Relaxed surfaces of MnSb2S4 (Pnma)

Miller indices refer to the conventional cell with roughly a = 11.5 Å, b = 3.8 Å, c = 14.4 Å. A slab's termination, or an adsorbate's site, needn't be the most stable one. Unless it was free, the lattice is the bulk crystal's, which may come from another functional.

A (101) slab (16 Mn, 64 S and 32 Sb atoms), relaxed in r2SCAN+rVV10:
112
Lattice="7.6107 0 0 3.8026 18.3486 0 0 0 36.8063" pbc="T T F"
S 4.75 12.057 7.117
S 8.556 12.057 7.117
Sb 2.847 11.972 8.718
Sb 6.653 11.972 8.718
S 6.653 14.362 9.269
S 10.458 14.362 9.269
S 4.748 17.066 10.316
S 8.553 17.066 10.316
Sb 2.848 0.31 10.717
Sb 6.654 0.31 10.717
Mn 4.751 14.519 10.781
Mn 8.557 14.519 10.781
S 0.948 3.038 11.408
S 4.753 3.038 11.408
S 4.747 12.162 11.667
S 8.553 12.162 11.667
Sb 2.854 4.655 12.086
Sb 6.66 4.655 12.086
S 6.654 14.95 12.794
S 10.459 14.95 12.794
S 2.846 0.252 13.147
S 6.652 0.252 13.147
Sb 2.842 12.524 13.37
Sb 6.648 12.524 13.37
S 4.749 6.506 13.465
S 8.554 6.506 13.465
Mn 0.942 1.793 13.632
Mn 4.747 1.793 13.632
S 2.846 3.638 14.309
S 6.651 3.638 14.309
Mn 2.85 8.125 14.273
Mn 6.655 8.125 14.273
S 4.754 9.737 14.536
S 8.559 9.737 14.536
Sb 4.755 15.919 14.716
Sb 8.561 15.919 14.716
S 4.749 13.544 15.391
S 8.554 13.544 15.391
Sb 4.742 5.329 15.713
Sb 8.548 5.329 15.713
S 0.947 1.018 16.008
S 4.752 1.018 16.008
S 2.844 6.996 16.434
S 6.65 6.996 16.434
S 6.654 16.227 16.558
S 10.459 16.227 16.558
Sb 4.752 9.665 16.978
Sb 8.557 9.665 16.978
Mn 6.648 13.807 17.151
Mn 10.453 13.807 17.151
S 2.85 11.266 17.335
S 6.656 11.266 17.335
Sb 2.849 1.119 17.673
Sb 6.654 1.119 17.673
S 2.849 3.54 17.943
S 6.655 3.54 17.943
S 4.746 13.888 18.863
S 8.551 13.888 18.863
Sb 4.747 16.309 19.134
Sb 8.552 16.309 19.134
S 4.745 6.163 19.471
S 8.551 6.163 19.471
Mn 0.947 3.621 19.656
Mn 4.753 3.621 19.656
Sb 2.844 7.764 19.829
Sb 6.649 7.764 19.829
S 0.942 1.202 20.249
S 4.747 1.202 20.249
S 4.751 10.433 20.372
S 8.557 10.433 20.372
S 6.649 16.411 20.799
S 10.454 16.411 20.799
Sb 2.853 12.099 21.093
Sb 6.659 12.099 21.093
S 2.846 3.884 21.415
S 6.652 3.884 21.415
Sb 2.84 1.509 22.091
Sb 6.646 1.509 22.091
S 2.842 7.692 22.27
S 6.647 7.692 22.27
Mn 4.746 9.303 22.534
Mn 8.551 9.303 22.534
S 4.75 13.79 22.498
S 8.555 13.79 22.498
Mn 6.654 15.635 23.174
Mn 10.459 15.635 23.174
S 2.847 10.923 23.342
S 6.652 10.923 23.342
Sb 4.753 4.905 23.437
Sb 8.559 4.905 23.437
S 4.749 17.176 23.66
S 8.555 17.176 23.66
S 0.942 2.478 24.012
S 4.747 2.478 24.012
Sb 4.741 12.773 24.72
Sb 8.546 12.773 24.72
S 2.848 5.266 25.139
S 6.654 5.266 25.139
S 6.648 14.391 25.398
S 10.453 14.391 25.398
Mn 2.844 2.909 26.026
Mn 6.65 2.909 26.026
Sb 4.747 17.119 26.089
Sb 8.553 17.119 26.089
S 2.848 0.362 26.491
S 6.653 0.362 26.491
S 0.942 3.066 27.537
S 4.748 3.066 27.537
Sb 4.748 5.457 28.088
Sb 8.553 5.457 28.088
S 2.845 5.372 29.689
S 6.65 5.372 29.689

A (112) slab (16 Mn, 64 S and 32 Sb atoms), relaxed in r2SCAN+rVV10 with the first 40 atoms held:
112
Lattice="12.0757 0 0 2.4027 16.0489 0 0 0 27.2702" pbc="T T F"
Mn 4.332 9.229 11.691
Sb 4.689 0.313 11.821
S 9.99 14.381 11.898
Sb 11.328 4.596 11.958
Sb 4.201 5.447 11.987
S 9.057 10.748 11.968
S 3.021 2.05 12.077
Sb 7.876 7.352 12.059
Sb 12.826 8.203 12.088
S 4.49 14.466 12.148
Sb 7.388 12.486 12.225
Mn 7.746 3.57 12.355
Mn 1.105 0.604 12.878
Sb 2.438 13.011 12.896
S 5.509 10.999 13.022
S 5.254 7.294 13.301
S 2.416 9.445 13.333
S 12.009 2.729 13.517
S 2.149 5.713 13.601
S 13.466 15.172 13.59
S 8.728 5.461 13.669
S 11.89 12.05 13.681
S 10.944 8.444 13.753
S 8.462 1.729 13.937
S 5.624 3.88 13.969
S 5.368 0.174 14.248
Mn 9.773 10.569 14.392
Sb 10.842 14.212 14.374
Mn 3.132 7.604 14.915
Sb 5.892 14.737 15.046
S 8.79 12.756 15.123
Sb 10.127 2.971 15.183
Sb 3.001 3.821 15.212
S 7.856 9.123 15.193
S 1.821 0.425 15.302
Sb 6.676 5.727 15.283
Sb 11.626 6.578 15.312
Sb 6.188 10.86 15.449
S 3.29 12.841 15.372
Mn 6.545 1.944 15.58
S 13.83 11.964 7.218
S 7.986 7.499 7.375
S 4.656 9.582 7.354
S 1.031 2.64 7.511
S 10.641 5.05 7.564
S 7.787 3.583 7.713
Sb 1.019 4.95 7.992
Sb 10.209 2.699 8.188
Mn 12.364 13.321 8.386
Sb 5.37 7.503 8.499
Sb 5.886 2.154 8.566
Sb 2.151 10.036 8.58
S 11.471 15.623 8.615
S 10.203 12.362 8.802
S 4.292 3.877 8.901
Mn 8.491 5.616 8.891
S 3.437 0.176 9.029
Sb 8.935 9.02 9
Mn 5.498 10.985 9.118
Sb 9.27 14.491 9.424
Mn 2.446 2.336 9.609
Sb 4.036 14.763 9.696
S 6.805 12.796 9.85
S 6.583 9 10.149
S 0.196 0.693 10.341
S 3.448 7.41 10.316
S 9.853 7.164 10.375
S 3.492 11.128 10.354
S 1.23 4.516 10.467
S 12.151 9.97 10.483
S 9.732 3.234 10.66
S 13.181 13.543 10.671
S 6.826 5.513 10.763
S 6.623 1.756 10.96
Sb 12.356 15.871 11.078
Mn 11.046 12.054 11.195
Mn 14.311 15.168 16.075
Sb 13 11.351 16.192
S 4.255 9.418 16.31
S 4.052 5.66 16.507
S 13.221 7.94 16.61
S 12.175 13.679 16.599
S 10.802 1.204 16.787
S 9.647 6.659 16.803
S 7.385 0.045 16.916
S 1.025 4.009 16.895
S 10.681 10.482 16.929
S 7.43 3.764 16.953
S 4.295 2.175 17.121
S 6.475 14.427 17.42
Sb 9.244 12.461 17.575
Mn 8.433 8.838 17.662
Sb 4.01 12.731 17.847
Mn 5.38 0.189 18.152
S 7.441 10.998 18.241
Sb 1.944 2.153 18.27
Mn 2.387 5.557 18.379
S 6.587 7.297 18.369
S 3.077 14.859 18.469
Sb 8.727 1.137 18.69
Sb 4.992 9.019 18.704
S 1.809 11.599 18.654
Sb 5.508 3.67 18.772
Mn 12.992 13.9 18.885
Sb 12.745 8.473 19.082
Sb 9.859 6.224 19.278
S 3.091 7.59 19.557
S 12.313 6.122 19.705
S 9.848 8.535 19.759
S 6.222 1.59 19.917
S 2.894 3.674 19.895
S 11.527 15.258 20.052

A (001) slab (8 Mn, 32 S and 16 Sb atoms), relaxed in r2SCAN+rVV10:
56
Lattice="7.6107 0 0 3.8018 11.4593 0 0 0 28.0621" pbc="T T F"
S 4.752 9.145 7.132
S 8.557 9.145 7.132
S 2.856 0.886 7.47
S 6.661 0.886 7.47
Mn 2.849 8.022 8.199
Mn 6.655 8.022 8.199
Sb 4.755 11.147 8.561
Sb 8.56 11.147 8.561
S 4.76 6.273 9.034
S 8.566 6.273 9.034
Sb 2.852 4.081 9.611
Sb 6.657 4.081 9.611
S 0.952 2.538 10.51
S 4.757 2.538 10.51
S 6.656 8.908 10.475
S 10.462 8.908 10.475
Sb 4.754 7.349 11.313
Sb 8.559 7.349 11.313
S 2.851 5.165 11.815
S 6.657 5.165 11.815
Sb 2.854 0.41 12.082
Sb 6.659 0.41 12.082
Mn 4.753 3.56 12.817
Mn 8.559 3.56 12.817
S 4.753 10.556 13.085
S 8.558 10.556 13.085
S 2.852 2.186 13.741
S 6.658 2.186 13.741
S 2.852 7.919 14.327
S 6.657 7.919 14.327
S 4.755 4.83 14.974
S 8.56 4.83 14.974
Mn 4.756 9.294 15.251
Mn 8.562 9.294 15.251
Sb 2.852 6.14 15.983
Sb 6.657 6.14 15.983
S 6.661 10.896 16.251
S 10.466 10.896 16.251
Sb 0.956 1.621 16.752
Sb 4.761 1.621 16.752
S 2.857 3.18 17.588
S 6.662 3.18 17.588
S 4.752 8.27 17.559
S 8.558 8.27 17.559
Sb 6.649 9.812 18.456
Sb 10.455 9.812 18.456
S 0.956 0.546 19.031
S 4.761 0.546 19.031
Sb 4.749 5.421 19.506
Sb 8.554 5.421 19.506
Mn 2.844 2.295 19.865
Mn 6.65 2.295 19.865
S 2.846 6.617 20.598
S 6.651 6.617 20.598
S 4.747 3.418 20.933
S 8.553 3.418 20.933

A (312) slab (24 Mn, 96 S and 48 Sb atoms), relaxed in r2SCAN+rVV10 with the first 83 atoms held:
168
Lattice="16.1778 0 0 5.3743 15.312 0 0 0 30.3444" pbc="T T F"
S 9.514 7.229 11.405
S 6.313 8.579 11.377
S 11.114 10.595 11.509
S 7.907 11.974 11.476
Mn 3.544 1.821 11.629
Sb 10.334 12.97 11.564
Mn 15.383 6.849 11.769
Sb 13.967 11.012 11.834
S 16.395 12.008 11.922
S 13.187 13.387 11.889
S 12.614 0.091 12.021
S 9.413 1.441 11.993
Mn 15.663 14.402 12.036
S 1.064 2.684 12.186
Sb 14.388 3.213 12.22
S 13.057 7.591 12.444
Sb 19.234 13.406 12.595
S 5.354 14.453 12.564
Sb 7.114 2.206 12.702
S 11.962 4.022 12.809
S 4.279 3.7 13.113
Sb 9.127 5.515 13.22
Sb 18.559 9.627 13.327
S 16.261 8.581 13.357
S 3.184 0.13 13.477
Sb 1.853 4.508 13.701
S 15.177 5.037 13.735
S 6.828 6.28 13.928
S 3.627 7.63 13.9
Mn 5.952 8.631 13.885
S 8.428 9.646 14.032
S 5.221 11.025 13.999
Sb 7.648 12.021 14.087
Mn 0.858 0.872 14.152
Mn 12.697 5.9 14.292
Sb 11.281 10.063 14.357
S 13.709 11.059 14.445
S 10.501 12.438 14.412
S 6.727 0.493 14.516
S 15.302 14.454 14.544
Mn 12.977 13.453 14.559
S 14.556 1.735 14.709
Sb 11.702 2.264 14.743
S 10.371 6.642 14.967
Sb 16.548 12.458 15.117
S 18.846 13.504 15.087
Sb 4.428 1.257 15.224
S 9.276 3.073 15.331
S 1.593 2.751 15.636
Sb 6.441 4.566 15.743
Sb 15.873 8.678 15.85
S 13.575 7.632 15.88
S 5.872 14.494 16
Sb 15.345 3.559 16.224
S 12.491 4.088 16.258
S 17.119 6.682 16.423
Mn 3.266 7.682 16.408
S 4.142 5.331 16.451
S 18.712 10.076 16.522
S 5.742 8.697 16.555
Sb 4.962 11.072 16.61
Mn 19.724 15.235 16.675
Mn 10.011 4.951 16.815
Sb 8.595 9.115 16.88
S 7.815 11.489 16.935
S 11.022 10.11 16.968
S 9.415 14.856 17.039
Mn 10.291 12.504 17.082
S 12.616 13.505 17.067
S 11.87 0.786 17.232
Sb 9.016 1.315 17.266
S 7.685 5.693 17.49
Sb 13.862 11.509 17.64
S 16.16 12.555 17.61
Sb 1.741 0.308 17.747
S 6.59 2.124 17.854
S 15.085 1.802 18.159
Sb 3.755 3.618 18.266
S 10.889 6.683 18.403
Sb 13.187 7.729 18.373
S 19.364 13.545 18.523
Sb 12.659 2.611 18.747
S 9.805 3.14 18.781
S 6.424 4.648 7.226
Sb 3.792 5.104 7.483
S 17.459 6.057 7.92
Sb 14.434 7.68 8.127
Sb 7.64 11.597 8.203
S 5.502 10.396 8.304
S 8.472 1.866 8.359
Sb 6.927 6.505 8.725
S 4.462 7.113 8.708
S 9.066 9.696 8.743
S 12.127 8.193 8.855
S 13.718 11.472 8.959
S 10.642 13.038 9.02
Mn 11.325 10.608 9.075
Mn 6.5 2.94 9.171
Sb 13.071 13.794 9.282
S 15.998 14.381 9.317
S 15.028 1.05 9.445
S 12.15 2.25 9.36
Sb 16.928 12.125 9.436
S 19.123 13.197 9.466
Mn 12.876 0.066 9.615
S 3.88 3.731 9.595
Mn 17.892 7.69 9.618
Sb 16.995 4.188 9.71
S 2.522 0.443 9.897
Sb 9.917 2.908 9.935
S 15.682 8.616 9.986
Sb 5.823 14.608 10.024
S 14.664 4.975 10.257
S 6.983 4.895 10.66
Sb 11.813 6.486 10.684
Sb 5.102 10.617 10.7
S 18.933 9.57 10.786
S 5.868 1.175 10.892
Mn 8.643 9.595 11.238
S 17.863 5.928 11.293
Sb 4.575 5.519 11.354
S 14.425 5.67 18.764
Mn 16.694 6.61 18.943
S 17.657 4.328 19.02
S 16.055 9.113 19.05
S 3.058 7.724 19.172
Sb 18.445 10.182 19.238
Mn 17.055 14.323 19.172
Mn 7.459 4.063 19.446
S 5.171 10.502 19.392
Sb 5.953 8.075 19.508
S 9.919 12.505 19.571
S 6.727 13.957 19.583
S 14.585 15.171 19.643
Sb 6.014 0.507 19.709
Mn 7.571 11.655 19.688
S 8.352 9.191 19.778
S 5.066 4.862 19.936
Sb 11.118 10.476 20.121
S 13.476 11.509 20.168
S 3.797 1.33 20.257
Sb 20.58 14.749 20.264
S 12.452 0.578 21.01
Sb 10.515 6.507 20.96
S 16.76 12.46 20.956
Sb 1.087 2.891 21.123
S 8.372 5.508 21.136
Mn 14.22 5.692 21.242
Mn 14.55 13.362 21.23
S 6.974 2.107 21.377
S 12.087 4.704 21.429
S 13.317 7.864 21.394
Sb 9.573 1.405 21.54
Sb 15.486 8.986 21.499
Mn 4.584 3.16 21.59
S 16.431 6.72 21.595
S 15.012 3.569 21.656
Sb 3.124 7.348 21.71
Mn 4.834 10.689 21.815
S 5.545 8.169 21.99
S 18.648 9.706 21.98
S 20.18 13.119 22.108
S 7.121 11.515 22.218
Sb 8.426 9.492 22.353
S 10.649 10.526 22.513
Sb 17.765 13.953 22.577
S 2.611 3.935 22.664
S 14.784 14.809 23.065

A (102) slab (16 Mn, 64 S and 32 Sb atoms), relaxed in r2SCAN+rVV10:
112
Lattice="7.6107 0 0 -0.0063 27.0291 0 0 0 26.1878" pbc="T T F"
S 0.945 24.946 7.221
S 4.75 24.946 7.221
Sb 0.945 21.373 7.415
Sb 4.75 21.373 7.415
S 0.945 8.1 8.273
S 4.751 8.1 8.273
S 2.853 0.865 8.425
S 6.658 0.865 8.425
Sb 2.85 9.855 8.436
Sb 6.656 9.855 8.436
S 0.945 19.229 8.436
S 4.751 19.229 8.436
Sb 2.849 5.336 8.481
Sb 6.654 5.336 8.481
S 0.946 3.7 8.593
S 4.751 3.7 8.593
Sb 2.847 25.501 8.765
Sb 6.652 25.501 8.765
S 2.847 22.195 8.863
S 6.652 22.195 8.863
S 0.946 15.41 9.094
S 4.751 15.41 9.094
S 0.943 12.004 9.164
S 4.748 12.004 9.164
Mn 2.848 13.832 9.386
Mn 6.653 13.832 9.386
Mn 0.951 1.465 9.906
Mn 4.756 1.465 9.906
Mn 2.847 19.872 10.066
Mn 6.653 19.872 10.066
S 2.848 6.008 10.814
S 6.653 6.008 10.814
Mn 0.943 7.608 10.762
Mn 4.748 7.608 10.762
S 2.843 9.565 10.863
S 6.648 9.565 10.863
S 2.849 17.724 11.325
S 6.654 17.724 11.325
Sb 0.945 16.081 11.422
Sb 4.751 16.081 11.422
Sb 0.944 23.05 11.378
Sb 4.749 23.05 11.378
S 0.94 26.459 11.398
S 4.745 26.459 11.398
S 2.852 2.385 11.618
S 6.657 2.385 11.618
Sb 0.94 11.621 11.67
Sb 4.745 11.621 11.67
S 0.944 20.646 11.71
S 4.75 20.646 11.71
S 2.843 13.42 11.794
S 6.649 13.42 11.794
S 2.847 23.633 12.918
S 6.652 23.633 12.918
Sb 2.849 0.305 12.957
Sb 6.654 0.305 12.957
Sb 0.948 3.931 13.231
Sb 4.753 3.931 13.231
S 0.944 7.633 13.27
S 4.749 7.633 13.27
S 0.947 17.845 14.394
S 4.752 17.845 14.394
S 2.846 10.619 14.478
S 6.651 10.619 14.478
Sb 2.85 19.645 14.518
Sb 6.656 19.645 14.518
S 0.944 1.851 14.57
S 4.75 1.851 14.57
S 2.85 4.806 14.79
S 6.656 4.806 14.79
Sb 2.846 8.215 14.81
Sb 6.652 8.215 14.81
Sb 2.845 15.184 14.766
Sb 6.65 15.184 14.766
S 0.942 13.541 14.863
S 4.747 13.541 14.863
S 0.947 21.7 15.325
S 4.753 21.7 15.325
Mn 2.847 23.657 15.426
Mn 6.652 23.657 15.426
S 0.943 25.257 15.374
S 4.748 25.257 15.374
Mn 0.943 11.393 16.122
Mn 4.748 11.393 16.122
Mn 2.846 2.771 16.282
Mn 6.651 2.771 16.282
Mn 0.942 17.433 16.801
Mn 4.748 17.433 16.801
S 2.847 19.262 17.024
S 6.653 19.262 17.024
S 2.845 15.855 17.094
S 6.65 15.855 17.094
S 0.943 9.071 17.325
S 4.749 9.071 17.325
Sb 0.943 5.764 17.423
Sb 4.749 5.764 17.423
S 2.85 0.536 17.595
S 6.656 0.536 17.595
Sb 0.942 25.93 17.707
Sb 4.747 25.93 17.707
S 0.944 3.371 17.763
S 4.749 3.371 17.763
S 2.845 12.037 17.752
S 6.65 12.037 17.752
Sb 0.94 21.41 17.752
Sb 4.745 21.41 17.752
S 2.845 23.165 17.914
S 6.65 23.165 17.914
Sb 2.845 9.893 18.772
Sb 6.651 9.893 18.772
S 2.846 6.32 18.967
S 6.651 6.32 18.967

A (310) slab (16 Mn, 64 S and 32 Sb atoms), relaxed in r2SCAN+rVV10 with the first 44 atoms held:
112
Lattice="14.3319 0 0 -0.0023 16.1778 0 0 0 25.5129" pbc="T T F"
S 2.607 10.826 10.678
S 11.722 13.41 10.793
S 0.092 15.963 10.938
S 12.958 5.066 11.049
Sb 1.638 13.124 11.075
Sb 13.463 2.212 11.207
S 3.856 7.622 11.184
Mn 11.956 7.541 11.269
Mn 4.787 9.948 11.555
S 11.024 9.866 11.635
Sb 6.297 15.282 11.618
Sb 8.806 4.366 11.743
S 5.79 12.429 11.772
S 7.263 1.531 11.884
S 4.561 4.08 12.03
S 9.77 6.665 12.137
S 7.068 9.214 12.282
Sb 5.525 6.379 12.423
S 8.538 14.494 12.394
S 3.307 0.878 12.531
Sb 8.032 11.64 12.548
Mn 9.544 0.796 12.612
Mn 2.375 3.203 12.898
S 10.475 3.122 12.982
Sb 0.868 8.532 12.96
S 1.373 5.679 13.117
Sb 12.69 13.798 13.091
S 14.236 10.959 13.228
S 2.607 13.512 13.374
S 11.721 16.096 13.488
S 0.094 2.471 13.634
S 12.958 7.752 13.744
Sb 1.638 15.81 13.771
Sb 13.463 4.898 13.902
S 3.855 10.308 13.88
Mn 11.955 10.228 13.964
Sb 6.299 1.791 14.313
Mn 4.787 12.635 14.25
S 11.024 12.552 14.331
Sb 8.805 7.052 14.439
S 5.79 15.115 14.468
S 7.263 4.217 14.58
S 4.561 6.766 14.725
S 9.77 9.351 14.832
S 3.578 12.008 7.118
S 1.401 0.122 7.704
Sb 0.833 2.939 7.803
S 14.305 5.463 7.784
Mn 2.412 13.96 7.835
S 2.875 8.216 7.881
Sb 12.848 8.394 7.957
Sb 2.063 10.469 8.178
S 11.753 10.583 8.187
S 12.864 2.394 8.28
S 0.225 13.136 8.428
S 3.829 5.265 8.485
Sb 13.629 15.387 8.622
Mn 12.073 4.758 8.798
S 11.061 7.023 8.808
Sb 8.93 1.715 8.886
Mn 4.765 7.412 8.945
S 4.353 1.604 9.002
S 5.844 9.612 9.007
Sb 6.328 12.517 9.235
S 7.208 14.909 9.209
S 9.742 3.976 9.428
Sb 5.33 3.684 9.592
S 6.833 6.492 9.599
Sb 7.915 8.66 9.95
Sb 0.909 5.882 10.02
S 8.612 11.811 10.008
S 3.463 14.36 9.993
Mn 2.55 0.503 10.131
S 10.45 0.388 10.223
S 14.093 8.31 10.191
Mn 9.457 14.31 10.191
S 1.374 3.009 10.314
Sb 12.704 11.134 10.37
Sb 5.538 9.042 15.144
S 8.543 0.987 15.2
S 3.279 3.601 15.249
Mn 2.283 5.884 15.326
S 6.927 11.865 15.323
Mn 9.719 3.494 15.381
S 10.633 5.818 15.521
S 1.447 8.369 15.505
Sb 8.072 14.294 15.491
Sb 0.749 11.517 15.56
Sb 12.5 0.318 15.924
S 14.001 13.688 15.912
S 2.585 0.017 16.091
S 0.041 5.267 16.311
Sb 13.496 7.658 16.283
S 11.519 2.393 16.52
S 13.009 10.567 16.503
Mn 11.935 12.767 16.568
Sb 1.825 2.289 16.664
S 3.896 13.147 16.709
Mn 4.902 15.415 16.718
Sb 6.467 4.79 16.894
S 10.999 14.91 17.033
S 7.393 7.043 17.087
S 5.704 1.609 17.22
S 4.588 9.589 17.329
Sb 9.228 9.71 17.332
Sb 5.685 11.777 17.558
S 10.041 11.964 17.627
Sb 8.001 1.056 17.713
Mn 9.577 6.214 17.678
S 7.137 14.714 17.729
S 8.569 3.877 17.811
S 10.739 8.169 18.394

A (114) slab (24 Mn, 96 S and 48 Sb atoms), relaxed in r2SCAN+rVV10 with the first 98 atoms held:
168
Lattice="12.0757 0 0 4.8033 20.3482 0 0 0 32.0692" pbc="T T F"
Mn 3.132 5.273 11.53
Sb 11.626 4.174 11.581
S 11.89 9.881 11.768
Mn 9.773 8.251 11.974
S 9.227 19.825 11.995
S 7.528 1.072 12.212
S 0.949 1.333 12.227
S 5.424 16.127 12.164
S 7.856 6.626 12.275
S 4.054 2.927 12.444
Mn 3.507 14.501 12.465
S 13.466 12.871 12.671
Mn 10.148 17.479 12.909
Sb 13.73 18.579 12.858
Sb 6.188 8.192 13.068
Sb 10.842 11.711 13.11
S 9.744 3.875 13.237
S 1.216 4.957 13.156
Sb 6.604 19.376 13.155
S 4.309 6.53 13.353
S 8.79 10.094 13.359
S 3.29 10.095 13.623
S 7.771 13.659 13.629
S 14.412 16.314 13.745
Sb 5.476 0.813 13.827
S 10.864 15.232 13.826
Sb 13.314 8.478 13.872
Sb 5.892 11.997 13.914
Sb 10.425 1.611 14.125
Mn 1.932 2.71 14.073
S 10.69 7.318 14.311
Mn 8.573 5.688 14.517
S 8.026 17.262 14.539
S 4.224 13.563 14.708
S 6.656 4.062 14.818
S 11.131 18.856 14.756
S 4.552 19.117 14.77
S 2.853 0.364 14.987
Mn 14.383 11.938 15.009
S 12.265 10.308 15.214
Sb 12.53 16.015 15.401
Mn 8.948 14.916 15.453
Sb 4.988 5.629 15.612
S 12.091 2.394 15.7
Sb 9.642 9.148 15.654
Sb 5.404 16.813 15.699
S 8.544 1.311 15.78
S 3.109 3.966 15.897
S 7.59 7.53 15.903
S 2.09 7.532 16.166
S 6.571 11.096 16.172
S 13.211 13.751 16.289
Sb 12.113 5.914 16.415
S 9.664 12.669 16.37
Sb 9.079 18.598 16.371
Sb 4.692 9.433 16.458
Mn 0.731 0.146 16.616
Sb 14.028 19.395 16.668
S 9.49 4.754 16.855
Mn 7.372 3.124 17.061
S 6.826 14.699 17.082
S 3.023 11 17.251
S 9.931 16.293 17.299
S 15.427 16.554 17.314
S 5.456 1.499 17.362
S 6.456 18.148 17.531
Mn 13.183 9.374 17.552
S 11.065 7.745 17.758
Sb 11.33 13.452 17.945
Mn 7.748 12.353 17.996
Sb 3.788 3.065 18.155
Sb 8.442 6.585 18.197
Sb 4.204 14.25 18.242
S 15.694 20.178 18.243
S 12.147 19.096 18.324
S 1.908 1.403 18.44
S 6.389 4.967 18.446
S 12.965 4.969 18.71
S 5.371 8.532 18.716
S 12.011 11.187 18.832
S 8.464 10.105 18.913
Sb 7.879 16.034 18.914
Sb 10.913 3.351 18.959
Sb 3.491 6.87 19.001
Sb 12.828 16.832 19.211
Mn 4.334 17.931 19.16
S 8.29 2.191 19.398
Mn 6.172 0.561 19.604
S 5.626 12.135 19.625
S 13.899 8.436 19.794
S 8.73 13.73 19.842
S 14.227 13.991 19.857
S 9.059 19.284 19.905
Mn 11.982 6.811 20.095
S 5.256 15.585 20.074
S 9.865 5.181 20.301
Mn 6.548 9.789 20.54
Sb 10.13 10.888 20.488
S 3.387 6.896 7.463
Sb 4.027 4.627 8.082
S 12.236 9.268 8.29
S 9.801 19.228 8.478
S 5.631 15.375 8.669
S 13.179 20.242 8.69
Sb 8.181 17.544 8.798
Sb 3.821 13.811 8.889
Sb 12.763 7.022 9.011
S 12.869 12.301 9.214
S 5.584 2.009 9.492
Mn 4.256 7.617 9.531
S 2.166 3.914 9.607
Mn 11.079 10.738 9.645
S 9.168 9.3 9.704
S 6.399 18.9 9.694
S 5.316 5.497 9.99
S 14.524 15.403 10.141
Mn 4.794 17.173 10.089
Mn 11.255 19.91 10.23
Sb 9.724 0.735 10.323
Sb 7.419 10.86 10.336
Sb 3.166 1.487 10.502
S 10.865 6.393 10.679
Sb 12.261 14.154 10.698
S 2.266 7.553 10.847
S 5.566 9.166 10.807
S 9.976 12.491 10.774
S 4.474 12.642 11.034
S 8.95 16.307 10.987
S 15.568 18.965 11.245
Sb 6.385 3.353 11.342
Sb 14.493 10.979 11.292
Sb 7.134 14.637 11.259
S 12.055 17.786 11.307
Sb 3.295 11.709 20.727
Sb 2.545 0.426 20.81
Sb 7.262 4.084 20.777
S 10.99 16.445 20.824
S 14.503 17.625 20.762
S 5.205 2.42 21.035
S 5.533 19.103 21.082
S 7.413 7.509 21.222
S 11.779 2.571 21.295
S 4.114 5.897 21.262
Sb 9.495 0.908 21.372
S 10.89 8.67 21.39
Sb 6.513 13.575 21.567
Sb 2.26 4.202 21.733
Sb 12.031 14.327 21.746
Mn 15.303 15.501 21.839
S 12.034 20.008 21.928
Mn 9.689 18.238 21.98
S 4.364 9.565 22.08
Mn 10.676 4.324 22.424
S 12.587 5.763 22.365
S 8.084 16.511 22.376
Mn 5.424 7.445 22.538
S 7.514 11.149 22.462
S 4.096 13.054 22.578
S 8.887 2.761 22.856
Sb 8.993 8.04 23.058
Sb 5.858 1.251 23.18
Sb 6.302 17.866 23.271
S 13.38 15.168 23.379
S 8.852 20.035 23.4
S 4.682 16.183 23.591
S 9.519 5.794 23.779
Sb 5.653 10.436 23.987
S 6.293 8.167 24.606
